Relaxed structures: InVTe3

Biaxial strain was applied to InVTe3 in the (0001) plane. Positive strain is tensile. Indices refer to the conventional cell of the ordered crystal (P3m1). The atoms and the rest of the lattice relaxed, so that the only stress is the imposed one.

InVTe3 (P3m1), spin-polarized, unstable to distortion according to a learned potential, relaxed in PBE+D3(BJ) (GPAW):
{"group": "P3m1", "cell": {"a": 4.11, "c": 10.039}, "sites": [["In", "1c", "2/3", "1/3", 0.5948], ["Te", "1a", 0, 0, 0.7422], ["Te", "1b", "1/3", "2/3", 0.0367], ["Te", "1c", "2/3", "1/3", 0.3187], ["V", "1a", 0, 0, 0.1752]]}

InVTe3 (P3m1), -2% biaxial strain in the (0001) plane, spin-polarized, relaxed in PBE+D3(BJ) (GPAW):
{"group": "P3m1", "cell": {"a": 4.028, "c": 10.169}, "sites": [["In", "1c", "2/3", "1/3", 0.5931], ["Te", "1a", 0, 0, 0.7435], ["Te", "1b", "1/3", "2/3", 0.0346], ["Te", "1c", "2/3", "1/3", 0.3204], ["V", "1a", 0, 0, 0.1759]]}

InVTe3 (P3m1), -1% biaxial strain in the (0001) plane, spin-polarized, relaxed in PBE+D3(BJ) (GPAW):
{"group": "P3m1", "cell": {"a": 4.069, "c": 10.104}, "sites": [["In", "1c", "2/3", "1/3", 0.5939], ["Te", "1a", 0, 0, 0.7428], ["Te", "1b", "1/3", "2/3", 0.0357], ["Te", "1c", "2/3", "1/3", 0.3196], ["V", "1a", 0, 0, 0.1756]]}

InVTe3 (P3m1), +1% biaxial strain in the (0001) plane, spin-polarized, relaxed in PBE+D3(BJ) (GPAW):
{"group": "P3m1", "cell": {"a": 4.151, "c": 9.972}, "sites": [["In", "1c", "2/3", "1/3", 0.5958], ["Te", "1a", 0, 0, 0.7416], ["Te", "1b", "1/3", "2/3", 0.0377], ["Te", "1c", "2/3", "1/3", 0.3177], ["V", "1a", 0, 0, 0.1747]]}

InVTe3 (P3m1), +2% biaxial strain in the (0001) plane, spin-polarized, relaxed in PBE+D3(BJ) (GPAW):
{"group": "P3m1", "cell": {"a": 4.192, "c": 9.905}, "sites": [["In", "1c", "2/3", "1/3", 0.5968], ["Te", "1a", 0, 0, 0.7412], ["Te", "1b", "1/3", "2/3", 0.0387], ["Te", "1c", "2/3", "1/3", 0.3168], ["V", "1a", 0, 0, 0.1742]]}

InVTe3 (P3m1), +2% biaxial strain in the (0001) plane, other dimensions held, spin-polarized, relaxed in PBE+D3(BJ) (GPAW):
{"group": "P3m1", "cell": {"a": 4.192, "c": 10.039}, "sites": [["In", "1c", "2/3", "1/3", 0.5947], ["Te", "1a", 0, 0, 0.738], ["Te", "1b", "1/3", "2/3", 0.0416], ["Te", "1c", "2/3", "1/3", 0.3176], ["V", "1a", 0, 0, 0.1756]]}
